Relaxed point defects in PdSb (P63/mmc)

Each is one defect in a periodic cell, named by the atoms that it adds and removes. Nearby atoms may have rearranged, and its site needn't be the most stable one. Unless it was free, the lattice is the bulk crystal's, which may come from another functional.

One Pd vacancy (Pd23Sb24), relaxed in r2SCAN:
47
Lattice="8.2194 0 -5.6408 -4.1097 7.1182 -5.6408 4.1097 7.1182 5.6408" pbc="T T T"
Pd 4.11 7.118 -8.552
Sb 4.114 4.737 -7.061
Sb 2.045 8.304 -7.061
Sb 6.169 8.313 -7.061
Pd 4.11 7.118 -5.674
Pd 6.217 3.487 -5.64
Pd 2.055 3.559 -5.641
Pd -0.089 7.108 -5.64
Pd 6.2 10.759 -5.64
Sb 6.152 5.916 -4.272
Sb 2.048 5.95 -4.272
Sb 4.129 9.488 -4.272
Sb 8.212 2.344 -4.183
Sb 4.107 2.372 -4.206
Sb -2.077 5.953 -4.183
Sb 0.001 9.493 -4.206
Sb 8.221 9.489 -4.206
Sb 6.193 13.058 -4.183
Pd 4.11 0 -2.82
Pd -2.055 3.559 -2.82
Pd 2.094 3.588 -2.823
Pd 6.159 3.608 -2.818
Pd 0.045 7.099 -2.818
Pd 4.11 7.118 -2.82
Pd 8.174 7.137 -2.823
Pd 2.061 10.629 -2.823
Pd 6.125 10.648 -2.818
Sb 2.026 1.178 -1.457
Sb 10.296 8.284 -1.457
Sb 0.007 11.893 -1.457
Sb -0.002 4.747 -1.434
Sb 4.09 4.748 -1.368
Sb 8.219 4.743 -1.434
Sb 2.067 8.32 -1.368
Sb 6.172 8.286 -1.368
Sb 4.112 11.864 -1.434
Pd 2.019 3.478 -0.001
Pd 6.165 3.559 0
Pd 0 7.118 0
Pd 4.11 7.118 0.033
Pd 8.308 7.128 -0.001
Pd 2.002 10.749 -0.001
Sb 2.05 5.924 1.421
Sb 6.174 5.932 1.421
Sb 4.105 9.499 1.421
Pd 2.055 3.559 2.82
Pd 4.11 7.118 2.911

One Sb vacancy (Pd24Sb23), relaxed in r2SCAN:
47
Lattice="8.2194 0 -5.6408 -4.1097 7.1182 -5.6408 4.1097 7.1182 5.6408" pbc="T T T"
Pd 4.12 7.092 -8.465
Sb 2.092 8.301 -7.159
Sb 6.149 8.339 -7.159
Sb 4.125 4.755 -7.051
Pd 0.118 7.129 -5.653
Pd 4.151 7.119 -5.651
Pd 8.151 7.215 -5.653
Pd 2.035 10.641 -5.651
Pd 6.143 10.713 -5.651
Pd 2.084 3.536 -5.634
Pd 6.147 3.581 -5.637
Pd 8.209 14.211 -5.637
Sb 4.156 2.334 -4.267
Sb -2.045 5.992 -4.267
Sb 2.107 5.902 -4.231
Sb 6.221 5.911 -4.195
Sb -0.047 9.452 -4.195
Sb 4.11 9.491 -4.241
Sb 8.219 9.551 -4.231
Sb 6.154 13.11 -4.195
Pd 2.075 3.523 -2.81
Pd -2.033 3.595 -2.81
Pd 6.137 3.563 -2.824
Pd 0.049 7.01 -2.808
Pd 4.144 7.104 -2.828
Pd 8.288 7.215 -2.808
Pd 2.026 10.655 -2.828
Pd 6.159 10.714 -2.828
Sb 8.198 4.715 -1.519
Sb 4.11 4.727 -1.41
Sb 2.06 8.307 -1.41
Sb 6.159 8.307 -1.41
Sb -0.016 11.873 -1.41
Sb 4.11 11.858 -1.41
Sb 2.018 1.183 -1.302
Sb 0.022 4.715 -1.302
Sb 10.29 8.339 -1.302
Pd 2.082 3.563 0.003
Pd 8.17 7.01 -0.012
Pd 4.075 7.104 0.007
Pd 2.06 10.714 0.007
Sb 1.998 5.911 1.374
Sb 6.112 5.902 1.41
Sb 4.11 9.491 1.42
Pd 2.072 3.581 2.817
Pd 4.068 7.119 2.831
Pd 8.101 7.129 2.833
